Relaxed structures: Hf2CSe

Films of Hf2CSe with (11-20) faces were cut to different thicknesses. Each has the bulk's composition, and bare surfaces. Indices refer to the conventional cell of the ordered crystal (P63/mmc). The in-plane lattice was held at the bulk's, and all atoms relaxed.

The (11-20) surface of Hf2CSe (P63/mmc), 5.1 Å film, relaxed in r2SCAN:
24
Lattice="12.4116 0 0 0 5.9493 0 0 0 16.3974" pbc="T T F"
Se 9.309 0.79 6.105
Se 3.103 5.159 6.105
Hf 1.126 1.118 6.628
Hf 5.079 1.118 6.628
C 0 2.975 6.64
C 6.206 2.975 6.64
Hf 7.332 4.831 6.628
Hf 11.285 4.831 6.628
C 0 0 8.199
C 6.206 0 8.199
Hf 7.492 1.942 8.199
Hf 11.125 1.942 8.199
Se 3.103 1.988 8.199
Hf 1.286 4.007 8.199
Hf 4.919 4.007 8.199
Se 9.309 3.962 8.199
Hf 1.126 1.118 9.769
Hf 5.079 1.118 9.769
C 0 2.975 9.758
C 6.206 2.975 9.758
Hf 7.332 4.831 9.769
Hf 11.285 4.831 9.769
Se 9.309 0.79 10.293
Se 3.103 5.159 10.293

The (11-20) surface of Hf2CSe (P63/mmc), 5.1 Å film, relaxed in PBEsol:
24
Lattice="12.3595 0 0 0 5.8844 0 0 0 16.3974" pbc="T T F"
Se 9.27 0.809 6.151
Se 3.09 5.075 6.151
Hf 1.129 1.093 6.638
Hf 5.05 1.093 6.638
C 0 2.942 6.647
C 6.18 2.942 6.647
Hf 7.309 4.792 6.638
Hf 11.23 4.792 6.638
C 0 0 8.199
C 6.18 0 8.199
Se 3.09 1.949 8.199
Hf 7.466 1.918 8.199
Hf 11.073 1.918 8.199
Se 9.27 3.935 8.199
Hf 1.286 3.967 8.199
Hf 4.893 3.967 8.199
Hf 1.129 1.093 9.759
Hf 5.05 1.093 9.759
C 0 2.942 9.75
C 6.18 2.942 9.75
Hf 7.309 4.792 9.759
Hf 11.23 4.792 9.759
Se 9.27 0.809 10.247
Se 3.09 5.075 10.247

The (11-20) surface of Hf2CSe (P63/mmc), 6.8 Å film, relaxed in r2SCAN:
32
Lattice="12.4116 0 0 0 5.9493 0 0 0 18.096" pbc="T T F"
Se 9.309 0.793 6.09
Se 3.103 5.157 6.09
Hf 1.111 1.079 6.598
Hf 5.094 1.079 6.598
C 0 2.975 6.648
C 6.206 2.975 6.648
Hf 7.317 4.871 6.598
Hf 11.3 4.871 6.598
Se 3.103 2.004 8.148
Se 9.309 3.946 8.148
C 0 0 8.196
C 6.206 0 8.196
Hf 7.426 1.96 8.184
Hf 11.191 1.96 8.184
Hf 1.221 3.99 8.184
Hf 4.985 3.99 8.184
Hf 1.221 1.015 9.912
Hf 4.985 1.015 9.912
Se 9.309 0.971 9.948
C 0 2.975 9.9
C 6.206 2.975 9.9
Hf 7.426 4.934 9.912
Hf 11.191 4.934 9.912
Se 3.103 4.978 9.948
C 0 0 11.448
C 6.206 0 11.448
Hf 7.317 1.896 11.498
Hf 11.3 1.896 11.498
Hf 1.111 4.053 11.498
Hf 5.094 4.053 11.498
Se 3.103 2.182 12.006
Se 9.309 3.767 12.006

The (11-20) surface of Hf2CSe (P63/mmc), 6.8 Å film, relaxed in PBEsol:
32
Lattice="12.3595 0 0 0 5.8844 0 0 0 18.096" pbc="T T F"
Se 9.27 0.816 6.16
Se 3.09 5.069 6.16
Hf 1.141 1.078 6.662
Hf 5.038 1.078 6.662
C 0 2.942 6.657
C 6.18 2.942 6.657
Hf 7.321 4.807 6.662
Hf 11.218 4.807 6.662
C 0 0 8.204
C 6.18 0 8.204
Hf 7.408 1.931 8.189
Hf 11.132 1.931 8.189
Se 3.09 1.986 8.173
Se 9.27 3.898 8.173
Hf 1.228 3.953 8.189
Hf 4.952 3.953 8.189
Hf 1.228 1.011 9.907
Hf 4.952 1.011 9.907
Se 9.27 0.956 9.923
C 0 2.942 9.892
C 6.18 2.942 9.892
Se 3.09 4.929 9.923
Hf 7.408 4.874 9.907
Hf 11.132 4.874 9.907
C 0 0 11.439
C 6.18 0 11.439
Hf 7.321 1.864 11.434
Hf 11.218 1.864 11.434
Hf 1.141 4.02 11.434
Hf 5.038 4.02 11.434
Se 3.09 2.127 11.936
Se 9.27 3.758 11.936

The (11-20) surface of Hf2CSe (P63/mmc), 8.5 Å film, relaxed in r2SCAN:
40
Lattice="12.4116 0 0 0 5.9493 0 0 0 19.7947" pbc="T T F"
Se 9.309 0.83 6.114
Se 3.103 5.12 6.114
Hf 1.1 1.058 6.584
Hf 5.105 1.058 6.584
Hf 7.306 4.891 6.584
Hf 11.311 4.891 6.584
C 0 2.975 6.682
C 6.206 2.975 6.682
Se 3.103 1.985 8.119
Se 9.309 3.964 8.119
C 0 0 8.189
C 6.206 0 8.189
Hf 7.44 1.973 8.162
Hf 11.178 1.973 8.162
Hf 1.234 3.976 8.162
Hf 4.972 3.976 8.162
Se 9.309 0.948 9.897
Hf 1.171 1.009 9.897
Hf 5.035 1.009 9.897
C 0 2.975 9.897
C 6.206 2.975 9.897
Hf 7.377 4.94 9.897
Hf 11.241 4.94 9.897
Se 3.103 5.001 9.897
C 0 0 11.605
C 6.206 0 11.605
Hf 7.44 1.973 11.633
Hf 11.178 1.973 11.633
Hf 1.234 3.976 11.633
Hf 4.972 3.976 11.633
Se 3.103 1.985 11.675
Se 9.309 3.964 11.675
C 0 2.975 13.113
C 6.206 2.975 13.113
Hf 1.1 1.058 13.211
Hf 5.105 1.058 13.211
Hf 7.306 4.891 13.211
Hf 11.311 4.891 13.211
Se 9.309 0.83 13.681
Se 3.103 5.12 13.681

The (11-20) surface of Hf2CSe (P63/mmc), 8.5 Å film, relaxed in PBEsol:
40
Lattice="12.3595 0 0 0 5.8844 0 0 0 19.7947" pbc="T T F"
Se 9.27 0.829 6.158
Se 3.09 5.055 6.158
Hf 1.126 1.061 6.646
Hf 5.053 1.061 6.646
Hf 7.306 4.824 6.646
Hf 11.233 4.824 6.646
C 0 2.942 6.686
C 6.18 2.942 6.686
C 0 0 8.206
C 6.18 0 8.206
Hf 7.413 1.945 8.185
Hf 11.126 1.945 8.185
Se 3.09 1.965 8.156
Hf 1.234 3.939 8.185
Hf 4.946 3.939 8.185
Se 9.27 3.919 8.156
Se 9.27 0.94 9.897
Hf 1.175 1.001 9.897
Hf 5.004 1.001 9.897
C 0 2.942 9.897
C 6.18 2.942 9.897
Se 3.09 4.945 9.897
Hf 7.355 4.884 9.897
Hf 11.184 4.884 9.897
C 0 0 11.588
C 6.18 0 11.588
Hf 7.413 1.945 11.609
Hf 11.126 1.945 11.609
Se 3.09 1.965 11.639
Hf 1.234 3.939 11.609
Hf 4.946 3.939 11.609
Se 9.27 3.919 11.639
Hf 1.126 1.061 13.148
Hf 5.053 1.061 13.148
C 0 2.942 13.109
C 6.18 2.942 13.109
Hf 7.306 4.824 13.148
Hf 11.233 4.824 13.148
Se 9.27 0.829 13.636
Se 3.09 5.055 13.636
